Relaxed structures: Pt(001) on KCl(001) (rock salt structure)

The metal film is strained to fit the substrate, and the learned potential PET-MAD placed it. DFT then relaxed the substrate's upper half and the film's two nearest planes, with the rest of the film rigid.

The substrate's slab alone (15 Cl and 15 K atoms), relaxed in r2SCAN+rVV10:
30
Lattice="4.4089 8.8178 0 -8.8178 4.4089 0 0 0 26.4145" pbc="T T F"
Cl 0 0 5.5
K -2.203 2.204 5.518
Cl -4.409 4.409 5.5
Cl 0 4.409 5.5
K -6.612 6.613 5.518
K -2.203 6.613 5.518
K 2.206 6.613 5.518
Cl -4.409 8.818 5.5
Cl 0 8.818 5.5
K -2.203 11.022 5.518
K 0 0 8.635
Cl -2.204 2.204 8.635
K -4.409 4.409 8.635
K 0 4.409 8.635
Cl -6.613 6.613 8.635
Cl -2.204 6.613 8.635
Cl 2.204 6.613 8.635
K -4.409 8.818 8.635
K 0 8.818 8.635
Cl -2.204 11.022 8.635
K -2.205 2.204 11.749
K -6.614 6.613 11.749
K -2.205 6.613 11.749
K 2.204 6.613 11.749
K -2.205 11.022 11.749
Cl 0 0 11.773
Cl -4.409 4.409 11.773
Cl 0 4.409 11.773
Cl -4.409 8.818 11.773
Cl 0 8.818 11.773

The strained film alone (52 Pt atoms), relaxed in r2SCAN+rVV10:
52
Lattice="4.4089 8.8178 0 -8.8178 4.4089 0 0 0 26.4145" pbc="T T F"
Pt 0.085 1.281 13.979
Pt -3.646 2.299 13.979
Pt -1.272 3.655 13.979
Pt -5.002 4.673 13.979
Pt 1.102 5.012 13.979
Pt -2.628 6.029 13.979
Pt -6.359 7.047 13.979
Pt -0.254 7.386 13.979
Pt -3.985 8.403 13.979
Pt 2.12 8.742 13.979
Pt -1.611 9.76 13.979
Pt -5.341 10.777 13.979
Pt -2.967 12.134 13.979
Pt -1.78 1.792 15.936
Pt -5.511 2.809 15.936
Pt 0.594 3.148 15.936
Pt -3.137 4.166 15.936
Pt -6.867 5.183 15.936
Pt -0.763 5.522 15.936
Pt -4.493 6.54 15.936
Pt 1.611 6.879 15.936
Pt -2.119 7.896 15.936
Pt 3.985 8.235 15.936
Pt -5.85 8.914 15.936
Pt 0.255 9.253 15.936
Pt -3.476 10.27 15.936
Pt 0.087 1.285 17.922
Pt -3.644 2.303 17.922
Pt -1.27 3.659 17.922
Pt -5.001 4.677 17.922
Pt 1.104 5.016 17.922
Pt -2.627 6.034 17.922
Pt -6.357 7.051 17.922
Pt -0.253 7.39 17.922
Pt -3.983 8.408 17.922
Pt 2.121 8.747 17.922
Pt -1.609 9.764 17.922
Pt -5.34 10.782 17.922
Pt -2.966 12.138 17.922
Pt -1.779 1.794 19.885
Pt -5.509 2.812 19.885
Pt 0.595 3.151 19.885
Pt -3.135 4.168 19.885
Pt -6.866 5.186 19.885
Pt -0.761 5.525 19.885
Pt -4.492 6.542 19.885
Pt 1.613 6.881 19.885
Pt -2.118 7.899 19.885
Pt 3.987 8.238 19.885
Pt -5.849 8.916 19.885
Pt 0.256 9.255 19.885
Pt -3.474 10.273 19.885
